Relaxed structures from a DFT study of these cases:
- a single Ru adatom on 4H-SiC(0001), with one H on each top Si atom
- a 2-atom Ru cluster on 4H-SiC(0001), with one H on each top Si atom
- a 3-atom Ru cluster on 4H-SiC(0001), with one H on each top Si atom

They can include metastable forms and reference structures, such as a clean host or a free molecule. Learned potentials proposed many of the starting structures, and made any amorphous part.

A slab (C48H24Ru3Si48, net moment 2 μB), relaxed in PBEsol with the first 36 atoms held:
123
Lattice="10.6518 0 0 -5.3259 9.2248 0 0 0 29.3" pbc="T T F"
H 0 0 2
H 5.326 0 2
H 2.663 1.537 2
H 7.989 1.537 2
H 0 3.075 2
H 5.326 3.075 2
H -2.663 4.612 2
H 2.663 4.612 2
H 0 6.15 2
H 5.326 6.15 2
H -2.663 7.687 2
H 2.663 7.687 2
C 0 0 3.098
C 5.326 0 3.098
C 2.663 1.537 3.098
C 7.989 1.537 3.098
C 0 3.075 3.098
C 5.326 3.075 3.098
C -2.663 4.612 3.098
C 2.663 4.612 3.098
C 0 6.15 3.098
C 5.326 6.15 3.098
C -2.663 7.687 3.098
C 2.663 7.687 3.098
Si 3.551 0 3.729
Si 8.876 0 3.729
Si 0.888 1.537 3.729
Si 6.214 1.537 3.729
Si -1.775 3.075 3.729
Si 3.551 3.075 3.729
Si 0.888 4.612 3.729
Si 6.214 4.612 3.729
Si -1.775 6.15 3.729
Si 3.551 6.15 3.729
Si -4.438 7.687 3.729
Si 0.888 7.687 3.729
C 8.871 0 5.615
C 0.888 1.537 5.609
C 6.207 1.537 5.62
C 3.554 3.08 5.616
C 8.872 3.075 5.615
C 0.891 4.618 5.615
C 6.214 4.612 5.623
C -1.772 6.145 5.621
C 3.553 6.154 5.621
C -4.435 7.682 5.615
C 0.888 7.687 5.623
C -1.772 9.22 5.616
Si 2.668 1.537 6.23
Si 7.982 1.537 6.244
Si -0.001 3.079 6.229
Si 2.666 4.618 6.247
Si -2.66 7.682 6.247
Si 5.325 9.22 6.229
Si 5.326 3.077 6.256
Si 7.988 4.611 6.256
Si 5.328 6.149 6.256
Si 0.002 6.151 6.256
Si 2.662 7.688 6.256
Si 0 9.222 6.256
C 2.671 1.537 8.1
C 7.98 1.537 8.127
C -0.002 3.082 8.098
C 2.665 4.616 8.133
C 7.987 4.612 8.15
C -2.661 7.683 8.133
C 5.324 9.218 8.098
C 5.328 3.078 8.15
C 5.327 6.147 8.15
C 0.001 6.152 8.15
C 2.662 7.688 8.15
C 0.002 9.221 8.15
Si 1.771 0.01 8.72
Si -0.881 1.537 8.707
Si 1.771 3.065 8.72
Si 7.105 0.003 8.79
Si 4.437 1.537 8.772
Si 7.105 3.072 8.79
Si -0.885 4.608 8.774
Si 4.434 4.612 8.79
Si 1.777 6.146 8.789
Si -3.549 6.153 8.789
Si -0.892 7.688 8.79
Si 4.441 7.691 8.774
C 9.763 1.537 10.544
C 1.773 0.008 10.559
C 1.773 3.066 10.56
C 7.109 0.003 10.703
C 4.462 1.537 10.668
C 7.109 3.071 10.703
C -0.892 4.624 10.672
C 4.432 4.611 10.705
C 1.777 6.144 10.702
C -3.549 6.155 10.702
C -0.894 7.689 10.705
C 4.434 7.676 10.672
Si 8.049 1.537 11.25
Si 2.632 4.563 11.243
Si -2.694 7.736 11.243
Si 5.326 0.005 11.317
Si 2.695 1.537 11.258
Si -0.012 3.082 11.259
Si 5.326 3.07 11.317
Si -2.654 4.613 11.315
Si -0.003 6.143 11.318
Si 5.323 6.157 11.318
Si 2.672 7.687 11.315
Si 5.314 9.217 11.259
H 5.323 0.017 12.819
H 5.323 3.058 12.819
H -2.645 4.616 12.818
H -0.009 6.139 12.82
H 5.316 6.161 12.82
H 2.681 7.684 12.818
Ru 1.721 0.119 12.882
Ru -0.696 1.538 12.89
H 8.154 1.537 12.929
Ru 1.721 2.955 12.882
H 2.542 4.494 12.965
H -2.784 7.806 12.965
H 0.991 1.537 13.785
H 1.736 0.021 14.483
H 1.738 3.052 14.484

A slab (C48H24Ru3Si48, net moment 2 μB), relaxed in rev-vdW-DF2 with the first 36 atoms held:
123
Lattice="10.6518 0 0 -5.3259 9.2248 0 0 0 29.3" pbc="T T F"
H 0 0 2
H 5.326 0 2
H 2.663 1.537 2
H 7.989 1.537 2
H 0 3.075 2
H 5.326 3.075 2
H -2.663 4.612 2
H 2.663 4.612 2
H 0 6.15 2
H 5.326 6.15 2
H -2.663 7.687 2
H 2.663 7.687 2
C 0 0 3.098
C 5.326 0 3.098
C 2.663 1.537 3.098
C 7.989 1.537 3.098
C 0 3.075 3.098
C 5.326 3.075 3.098
C -2.663 4.612 3.098
C 2.663 4.612 3.098
C 0 6.15 3.098
C 5.326 6.15 3.098
C -2.663 7.687 3.098
C 2.663 7.687 3.098
Si 3.551 0 3.729
Si 8.876 0 3.729
Si 0.888 1.537 3.729
Si 6.214 1.537 3.729
Si -1.775 3.075 3.729
Si 3.551 3.075 3.729
Si 0.888 4.612 3.729
Si 6.214 4.612 3.729
Si -1.775 6.15 3.729
Si 3.551 6.15 3.729
Si -4.438 7.687 3.729
Si 0.888 7.687 3.729
C 8.872 0 5.622
C 0.888 1.537 5.617
C 6.208 1.537 5.627
C 3.554 3.079 5.623
C 8.872 3.075 5.622
C 0.89 4.617 5.622
C 6.214 4.612 5.63
C -1.773 6.146 5.628
C 3.553 6.153 5.628
C -4.436 7.682 5.622
C 0.888 7.687 5.63
C -1.772 9.221 5.623
Si 2.668 1.537 6.244
Si -0.001 3.079 6.243
Si 5.325 9.221 6.243
Si 7.982 1.537 6.256
Si 5.326 3.077 6.267
Si 2.666 4.617 6.259
Si 7.988 4.611 6.267
Si 5.328 6.149 6.268
Si 0.002 6.15 6.268
Si -2.66 7.683 6.259
Si 2.662 7.688 6.268
Si 0 9.223 6.267
C 2.671 1.537 8.121
C 7.981 1.537 8.145
C -0.001 3.081 8.119
C 5.324 9.219 8.119
C 5.327 3.077 8.166
C -2.663 4.612 8.166
C 2.665 4.615 8.151
C 5.327 6.148 8.167
C 0.001 6.151 8.167
C -2.661 7.684 8.151
C 2.663 7.687 8.166
C 0.002 9.222 8.166
Si 1.771 0.01 8.747
Si -0.881 1.537 8.732
Si 1.771 3.064 8.747
Si 7.104 0.001 8.808
Si 4.437 1.537 8.796
Si 7.104 3.073 8.808
Si -0.885 4.608 8.799
Si 4.435 4.612 8.809
Si 1.776 6.147 8.808
Si -3.55 6.152 8.808
Si -0.891 7.688 8.809
Si 4.441 7.691 8.799
C 1.774 0.009 10.594
C 9.761 1.537 10.579
C 1.774 3.066 10.594
C 7.107 0.001 10.727
C 4.46 1.537 10.699
C 7.107 3.074 10.727
C -0.891 4.621 10.705
C 4.434 4.611 10.728
C 1.776 6.146 10.726
C -3.55 6.154 10.726
C -0.892 7.689 10.728
C 4.435 7.678 10.705
Si 2.694 1.537 11.306
Si 8.039 1.537 11.277
Si -0.009 3.079 11.307
Si -2.655 4.614 11.349
Si 2.636 4.569 11.273
Si -2.69 7.73 11.273
Si 2.671 7.686 11.349
Si 5.317 9.22 11.307
Si 5.326 0.004 11.351
Si 5.326 3.07 11.351
Si -0.003 6.144 11.352
Si 5.323 6.156 11.352
H 5.33 0.013 12.85
H 5.33 3.062 12.85
H -2.652 4.62 12.848
H 2.673 7.679 12.848
H 8.117 1.538 12.933
H -0.01 6.148 12.851
H 5.316 6.152 12.851
Ru 1.735 0.103 12.95
Ru -0.702 1.538 12.965
Ru 1.736 2.971 12.951
H 2.571 4.528 12.97
H -2.754 7.772 12.97
H 0.984 1.537 13.82
H 1.773 3.088 14.558
H -3.553 9.21 14.558
